Relaxed structures from a DFT study of these cases:
- the reaction Ca* + 2 F* → Ca vacancy + CaF2(g) at a top Ca atom (originally bonded to 7 F) on CaF2(111)
- the reaction Ca* + 2 F* + 2 NH3(g) → Ca vacancy + CaF2(NH3)2(g) at a top Ca atom (originally bonded to 7 F) on CaF2(111)
- the etch reaction CaF2(s) + 2 NH3(g) → CaF2(NH3)2(g) of bulk CaF2 (Fm-3m)
- a top Ca atom (originally bonded to 7 F) carrying 1 NH3 on CaF2(111)

They can include metastable forms and reference structures, such as a clean host or a free molecule. Learned potentials proposed many of the starting structures, and made any amorphous part.

A slab (36 Ca, 72 F, 6 H and 2 N atoms), relaxed in r2SCAN+rVV10 with the first 24 atoms held:
116
Lattice="13.2681 0 0 6.634 11.4905 0 0 0 27.5" pbc="T T F"
F -0.001 0 6.001
F 6.634 0 6
F 3.317 1.915 6
F 9.951 1.915 6.001
F 6.633 3.83 6
F 13.267 3.83 6.002
F 3.317 5.744 6
F 9.951 5.745 6
F 6.634 7.66 6.001
F 13.268 7.66 6.001
F 9.951 9.575 6.001
F 16.585 9.576 6.001
Ca 2.211 -0.001 6.802
Ca 8.845 0 6.802
Ca 5.528 1.914 6.802
Ca 12.162 1.915 6.802
Ca 2.211 3.83 6.802
Ca 8.845 3.83 6.802
Ca 5.528 5.745 6.802
Ca 12.162 5.745 6.802
Ca 8.845 7.66 6.802
Ca 15.479 7.66 6.802
Ca 5.528 9.575 6.802
Ca 12.162 9.575 6.802
F 11.055 0 7.591
F 1.105 1.915 7.589
F 7.739 1.916 7.591
F 4.423 3.83 7.591
F 11.056 3.829 7.591
F 7.74 5.745 7.589
F 14.374 5.744 7.59
F 4.422 7.66 7.59
F 11.055 7.662 7.597
F 7.743 9.575 7.597
F 14.375 9.575 7.588
F 11.055 11.488 7.598
F 2.21 0.002 9.138
F 8.842 0 9.134
F 5.524 1.908 9.136
F 12.162 1.914 9.134
F 2.211 3.828 9.134
F 8.844 3.83 9.134
F 5.529 5.745 9.134
F 12.159 5.75 9.134
F 8.845 7.659 9.138
F 15.479 7.658 9.134
F 5.537 9.575 9.133
F 12.165 9.576 9.137
Ca 7.735 1.913 9.919
Ca 14.371 1.915 9.918
Ca 4.423 3.826 9.918
Ca 11.055 3.833 9.918
Ca 7.74 5.745 9.917
Ca 14.371 5.745 9.917
Ca 4.426 7.661 9.918
Ca 11.049 7.674 9.942
Ca 7.756 9.576 9.942
Ca 14.376 9.574 9.916
Ca 11.048 11.477 9.946
Ca 17.692 11.489 9.917
F 3.317 1.913 10.715
F 9.948 1.916 10.709
F 6.628 3.822 10.703
F 13.262 3.837 10.703
F 3.319 5.741 10.709
F 9.953 5.748 10.713
F 6.636 7.663 10.712
F 13.264 7.659 10.712
F 9.955 9.579 10.735
F 16.598 9.574 10.699
F 6.634 11.487 10.714
F 13.261 11.488 10.717
F 11.05 0.002 12.25
F 14.361 1.937 12.239
F 7.727 5.721 12.233
F 14.378 5.741 12.249
F 4.419 7.656 12.25
F 14.409 9.572 12.229
F 4.413 0.005 12.311
F 7.738 1.916 12.253
F 4.426 3.826 12.258
F 11.055 3.827 12.253
F 11.051 7.667 12.293
F 7.749 9.575 12.29
Ca 13.252 0.003 13.034
Ca 3.303 1.938 13.032
Ca 9.949 1.915 13.04
Ca 6.64 3.833 13.037
Ca 13.261 3.835 13.037
Ca 3.318 5.746 13.038
Ca 9.944 5.738 13.037
Ca 6.63 7.652 13.034
Ca 13.283 7.658 13.031
Ca 16.589 9.573 13.037
Ca 13.285 11.48 13.036
Ca 9.953 9.567 13.189
F 8.851 0 13.847
F 12.157 1.918 13.848
F 8.844 3.825 13.848
F 5.525 5.74 13.846
F 15.487 7.654 13.847
F 12.278 9.569 13.836
F 18.789 9.574 13.847
F 2.139 0.077 13.857
F 5.548 1.92 13.88
F 15.473 3.84 13.85
F 12.165 5.744 13.854
F 8.791 7.569 13.85
H 2.939 0.793 15.527
H 4.48 1.388 15.615
N 10.086 9.482 15.71
H 10.858 8.861 15.922
N 3.687 1.062 16.161
H 9.265 9.094 16.161
H 10.293 10.375 16.161
H 3.363 1.833 16.731

A molecule (1 Ca, 2 F, 6 H and 2 N atoms), relaxed in r2SCAN+rVV10:
11
pbc="F F F"
Ca -0.554 -0.178 0.423
F -2.339 0.169 -0.52
F 0.024 -0.851 2.268
N 1.043 1.571 1.275
H 0.711 2.472 1.598
H 2.002 1.708 0.98
H 1.055 0.939 2.081
N -0.367 -1.375 -1.785
H -0.422 -2.384 -1.85
H 0.163 -1.066 -2.591
H -1.317 -1.005 -1.88
